Relaxed structures: R-3c GaF3(10-14) on P-4m2 AlInAs2(112) [zincblende (110)]

3 cells of GaF3(10-14) on 2 of AlInAs2(112), with [3-2-1-1] along [11-1]; the film is strained by −0.9% and −4.6% in the plane and +1.1% along its normal. The learned potential PET-MAD placed the film on the substrate, for up to three pairs of terminations. DFT then relaxed up to 6 Å on each side of the interface, with the rest of the substrate held and the rest of the film rigid, and the same atoms of each slab alone.

The interface (22 Al, 44 As, 126 F, 42 Ga and 22 In atoms), relaxed in r2SCAN+rVV10:
256
Lattice="0 8.3105 0 -11.7091 0 0 0 0 53.76" pbc="T T F"
As -7.4 1.824 6.528
As -1.545 1.824 6.528
As -7.604 6.201 6.702
As -1.749 6.201 6.702
In -6.275 4.046 7.29
In -0.42 4.046 7.29
Al -6.288 8.14 7.334
Al -0.433 8.14 7.334
In -8.762 1.926 8.806
In -2.907 1.926 8.806
Al -8.781 6.101 8.859
Al -2.927 6.101 8.859
As -10.25 8.08 8.852
As -4.395 8.08 8.852
As -10.227 4.103 9.046
As -4.373 4.103 9.046
As -7.334 6.022 10.893
As -1.48 6.022 10.893
Al -5.867 4.028 11.023
Al -0.013 4.028 11.023
In -5.879 8.201 11.029
In -0.025 8.201 11.029
As -7.359 2.053 11.061
As -1.504 2.053 11.061
As -10.245 3.958 12.988
As -4.391 3.958 12.988
Al -8.782 1.97 13.077
Al -2.927 1.97 13.077
In -8.782 6.125 13.077
In -2.927 6.125 13.077
As -10.245 8.292 13.166
As -4.391 8.292 13.166
As -7.318 1.895 15.065
As -1.464 1.895 15.065
In -5.855 4.063 15.154
In 0 4.063 15.154
As -7.318 6.23 15.243
As -1.464 6.23 15.243
Al -5.855 8.218 15.154
Al 0 8.218 15.154
As -10.245 8.144 17.143
As -4.391 8.144 17.143
In -8.782 2.001 17.232
In -2.927 2.001 17.232
Al -8.782 6.156 17.232
Al -2.927 6.156 17.232
As -10.245 4.168 17.321
As -4.391 4.168 17.321
As -7.318 6.081 19.22
As -1.464 6.081 19.22
Al -5.855 4.093 19.309
Al 0 4.093 19.309
In -5.855 8.249 19.309
In 0 8.249 19.309
As -7.318 2.106 19.398
As -1.464 2.106 19.398
As -10.245 4.019 21.298
As -4.391 4.019 21.298
Al -8.782 2.031 21.387
Al -2.927 2.031 21.387
In -8.782 6.187 21.387
In -2.927 6.187 21.387
As -10.245 0.043 21.476
As -4.391 0.043 21.476
As -7.396 1.938 23.437
In -5.887 4.075 23.438
In -0.083 4.061 23.409
Al -5.868 8.298 23.424
Al -0.029 8.256 23.43
As -1.558 1.904 23.467
As -7.293 6.285 23.557
As -1.488 6.264 23.589
As -10.215 8.104 25.37
As -4.387 8.17 25.372
As -10.294 4.251 25.538
Al -8.755 6.107 25.543
In -8.9 2.051 25.643
As -4.496 4.25 25.616
Al -2.968 6.167 25.603
In -3.018 2.122 25.718
In -6.225 7.983 27.179
In -0.293 8.279 27.208
Al -0.008 4.495 27.505
As -7.188 2 27.616
As -1.145 2.351 27.591
As -7.562 5.796 27.714
Al -5.738 4.051 27.805
As -1.772 6.199 27.805
F -4.078 4.324 28.485
F -4.58 7.97 28.592
F -10.561 0.38 28.85
F -10.654 4.897 28.845
F -6.201 3.891 29.531
F -3.363 1.785 29.589
Ga -8.946 5.25 29.868
Ga -1.652 2.192 29.991
F -8.838 3.383 29.965
Ga -3.212 5.139 30.016
Ga -7.281 2.342 30.061
F -1.687 4.112 30.116
F -1.041 0.361 30.197
F -4.783 6.156 30.197
F -9.504 6.992 30.237
F -5.707 1.317 30.253
Ga -11.06 7.974 30.439
Ga -4.918 8.012 30.371
F -8.223 0.988 31.026
F -11.512 2.633 30.968
F -4.1 3.833 31.103
F -7.499 5.555 31.079
F -0.228 6.484 31.078
F -3.378 8.197 31.252
F -10.025 4.837 31.543
F -2.653 5.91 31.687
F -6.697 3.054 31.797
F -6.115 7.669 31.756
F -2.127 2.112 31.867
F -10.585 0.43 31.993
Ga -10.899 3.498 32.55
F -4.626 1.694 32.69
F -9.283 2.585 32.687
Ga -5.067 3.511 32.676
F -0.769 4.458 32.714
F -5.409 5.34 32.728
Ga -6.998 6.278 32.745
F -8.575 7.269 32.744
Ga -8.9 0.786 32.802
Ga -1.14 6.261 32.758
F -1.433 8.093 32.84
Ga -2.993 0.809 32.851
F -7.312 1.125 33.683
F -0.063 2.184 33.681
F -3.477 3.903 33.688
F -7.853 4.913 33.687
F -11.242 6.664 33.683
F -3.951 7.71 33.701
F -10.306 4.289 34.263
F -9.801 0.534 34.433
F -5.934 3.273 34.356
F -2.046 6.051 34.385
F -6.446 7.075 34.374
F -2.606 1.557 34.494
F -0.593 0.093 35.341
F -5.243 0.954 35.338
Ga -6.818 1.916 35.335
Ga -0.965 1.91 35.331
F -8.399 2.864 35.341
F -1.34 3.724 35.338
Ga -8.771 4.68 35.331
Ga -2.915 4.686 35.335
F -4.496 5.634 35.341
F -9.146 6.494 35.338
Ga -10.721 7.456 35.335
Ga -4.868 7.451 35.331
F -7.704 0.551 36.294
F -11.109 2.308 36.304
F -3.801 3.321 36.294
F -7.206 5.078 36.304
F -11.607 6.092 36.294
F -3.303 7.848 36.304
F -1.878 1.683 36.984
F -6.303 2.704 36.989
F -9.684 4.453 36.984
F -2.4 5.474 36.989
F -5.781 7.224 36.984
F -10.206 8.245 36.989
Ga -8.625 0.318 37.947
Ga -4.722 3.088 37.947
Ga -0.819 5.858 37.947
Ga -2.769 0.323 37.952
F -4.35 1.271 37.957
F -9 2.132 37.954
Ga -10.575 3.093 37.952
F -0.447 4.041 37.957
F -5.097 4.902 37.954
Ga -6.672 5.864 37.952
F -8.253 6.812 37.957
F -1.194 7.672 37.954
F -7.06 0.716 38.921
F -11.461 1.729 38.91
F -3.157 3.486 38.921
F -7.558 4.499 38.91
F -10.963 6.256 38.921
F -3.655 7.269 38.91
F -9.538 0.091 39.6
F -2.254 1.112 39.605
F -5.635 2.861 39.6
F -10.06 3.882 39.605
F -1.732 5.631 39.6
F -6.157 6.652 39.605
F -4.951 0.539 40.57
Ga -6.526 1.501 40.568
Ga -0.672 1.496 40.564
F -8.107 2.449 40.574
F -1.048 3.31 40.57
Ga -8.479 4.266 40.564
Ga -2.623 4.271 40.568
F -4.204 5.219 40.574
F -8.854 6.08 40.57
Ga -10.429 7.041 40.568
Ga -4.576 7.036 40.564
F -0.301 7.989 40.574
F -7.412 0.137 41.527
F -10.817 1.893 41.537
F -3.509 2.907 41.527
F -6.914 4.664 41.537
F -11.315 5.677 41.527
F -3.01 7.434 41.537
F -1.567 1.261 42.228
F -6.012 2.269 42.23
F -9.373 4.031 42.228
F -2.109 5.039 42.23
F -5.47 6.801 42.228
F -9.915 7.809 42.23
F -4.059 0.836 43.159
F -8.68 1.71 43.168
Ga -10.259 2.687 43.187
Ga -4.445 2.654 43.185
F -0.156 3.606 43.159
F -4.777 4.481 43.168
Ga -0.542 5.424 43.185
Ga -6.356 5.457 43.187
F -7.962 6.376 43.159
F -0.874 7.251 43.168
Ga -8.348 8.194 43.185
Ga -2.453 8.227 43.187
F -6.744 0.191 44.108
F -11.088 1.274 44.091
F -2.841 2.961 44.108
F -7.185 4.045 44.091
F -10.647 5.731 44.108
F -3.282 6.815 44.091
F -1.901 0.665 44.877
F -5.329 2.393 44.889
F -9.707 3.436 44.877
F -1.426 5.163 44.889
F -5.804 6.206 44.877
F -9.232 7.933 44.889
F -4.57 0.112 45.671
Ga -6.24 0.981 45.738
Ga -0.264 1.055 45.734
F -7.832 1.956 45.684
F -0.667 2.882 45.671
Ga -8.07 3.825 45.734
Ga -2.337 3.751 45.738
F -3.929 4.726 45.684
F -8.473 5.652 45.671
Ga -10.143 6.521 45.738
Ga -4.167 6.596 45.734
F -0.025 7.496 45.684
F -10.952 1.177 47.128
F -7.049 3.947 47.128
F -3.146 6.717 47.128
F -6.667 0.105 47.173
F -2.764 2.875 47.173
F -10.57 5.645 47.173

The strained slab of R-3c GaF3(10-14) alone (126 F and 42 Ga atoms), relaxed in r2SCAN+rVV10:
168
Lattice="0 8.3105 0 -11.7091 0 0 0 0 32" pbc="T T F"
F -10.675 0.638 6.923
F -2.615 2.184 6.912
F -6.771 3.368 6.906
F -10.446 4.956 6.926
F -2.863 6.169 6.931
F -6.55 7.723 6.929
F -1.134 0.489 8.3
F -5.68 1.407 8.293
Ga -1.542 2.314 8.269
Ga -7.26 2.409 8.265
F -8.934 3.264 8.294
F -1.78 4.182 8.3
Ga -9.358 5.088 8.27
Ga -3.355 5.184 8.271
F -5.041 6.027 8.286
F -9.59 6.955 8.294
Ga -5.455 7.851 8.269
Ga -11.161 7.957 8.263
F -8.179 0.985 9.1
F -11.604 2.703 9.104
F -4.282 3.753 9.089
F -7.705 5.483 9.096
F -0.366 6.525 9.1
F -3.801 8.241 9.095
F -10.673 0.386 9.912
F -2.418 2.091 9.91
F -6.77 3.156 9.908
F -10.218 4.862 9.915
F -2.862 5.928 9.913
F -6.312 7.634 9.916
Ga -9.052 0.718 10.803
Ga -3.263 0.67 10.797
F -4.828 1.663 10.815
F -9.452 2.531 10.816
Ga -11.065 3.443 10.8
Ga -5.15 3.487 10.796
F -0.927 4.43 10.819
F -5.559 5.297 10.807
Ga -7.169 6.212 10.797
Ga -1.243 6.256 10.803
F -8.736 7.204 10.815
F -1.65 8.068 10.812
F -7.479 1.096 11.737
F -0.236 2.079 11.738
F -3.58 3.873 11.736
F -8.048 4.85 11.735
F -11.381 6.635 11.738
F -4.149 7.623 11.734
F -9.973 0.473 12.46
F -2.725 1.46 12.452
F -6.072 3.24 12.454
F -10.531 4.223 12.461
F -2.164 6.009 12.46
F -6.628 6.991 12.455
F -0.758 0.046 13.405
F -5.408 0.907 13.402
Ga -6.983 1.868 13.399
Ga -1.13 1.863 13.395
F -8.564 2.817 13.405
F -1.505 3.677 13.402
Ga -8.936 4.633 13.395
Ga -3.08 4.639 13.399
F -4.661 5.587 13.405
F -9.311 6.447 13.402
Ga -10.886 7.409 13.399
Ga -5.033 7.404 13.395
F -7.869 0.504 14.358
F -11.274 2.261 14.368
F -3.966 3.274 14.358
F -7.371 5.031 14.368
F -0.063 6.045 14.358
F -3.468 7.801 14.368
F -2.043 1.636 15.048
F -9.849 4.406 15.048
F -5.946 7.176 15.048
F -6.468 2.657 15.053
F -2.565 5.427 15.053
F -10.371 8.198 15.053
Ga -8.79 0.271 16.011
Ga -2.934 0.276 16.015
F -4.515 1.224 16.021
F -9.165 2.085 16.018
Ga -10.74 3.046 16.015
Ga -4.887 3.041 16.011
F -0.612 3.994 16.021
F -5.262 4.855 16.018
Ga -6.837 5.816 16.015
Ga -0.984 5.811 16.011
F -8.418 6.764 16.021
F -1.359 7.625 16.018
F -7.225 0.669 16.984
F -11.626 1.682 16.974
F -3.322 3.439 16.984
F -7.723 4.452 16.974
F -11.128 6.209 16.984
F -3.82 7.222 16.974
F -9.703 0.044 17.664
F -2.419 1.065 17.669
F -5.8 2.814 17.664
F -10.225 3.835 17.669
F -1.897 5.584 17.664
F -6.322 6.605 17.669
F -5.116 0.492 18.634
Ga -0.838 1.449 18.628
Ga -6.691 1.454 18.632
F -8.272 2.402 18.637
F -1.213 3.262 18.634
Ga -8.644 4.219 18.628
Ga -2.788 4.224 18.632
F -4.369 5.172 18.637
F -9.019 6.033 18.634
Ga -10.594 6.994 18.632
Ga -4.741 6.989 18.628
F -0.466 7.942 18.637
F -7.577 0.09 19.59
F -10.982 1.846 19.601
F -3.674 2.86 19.59
F -7.079 4.617 19.601
F -11.48 5.63 19.59
F -3.175 7.387 19.601
F -1.732 1.214 20.291
F -6.177 2.222 20.294
F -9.538 3.984 20.291
F -2.274 4.992 20.294
F -5.635 6.754 20.291
F -10.08 7.762 20.294
F -4.224 0.789 21.223
F -8.845 1.663 21.232
Ga -4.61 2.607 21.249
F -0.321 3.559 21.223
F -4.942 4.433 21.232
Ga -0.707 5.377 21.249
F -8.127 6.329 21.223
F -1.039 7.204 21.232
Ga -8.513 8.147 21.249
Ga -10.424 2.64 21.25
Ga -6.521 5.41 21.25
Ga -2.618 8.18 21.25
F -6.909 0.144 22.172
F -11.253 1.227 22.154
F -3.006 2.914 22.172
F -7.35 3.997 22.154
F -10.812 5.684 22.172
F -3.447 6.768 22.154
F -2.066 0.618 22.941
F -9.872 3.389 22.941
F -5.969 6.159 22.941
F -5.494 2.346 22.953
F -1.591 5.116 22.953
F -9.397 7.886 22.953
F -4.735 0.065 23.735
F -7.997 1.909 23.747
F -0.832 2.835 23.735
F -4.093 4.679 23.747
F -8.638 5.605 23.735
F -0.191 7.449 23.747
Ga -6.405 0.933 23.802
Ga -0.429 1.008 23.798
Ga -2.502 3.704 23.802
Ga -8.235 3.778 23.798
Ga -10.308 6.474 23.802
Ga -4.332 6.548 23.798
F -6.832 0.058 25.237
F -11.117 1.129 25.192
F -2.929 2.828 25.237
F -7.214 3.9 25.192
F -10.736 5.598 25.237
F -3.311 6.67 25.192
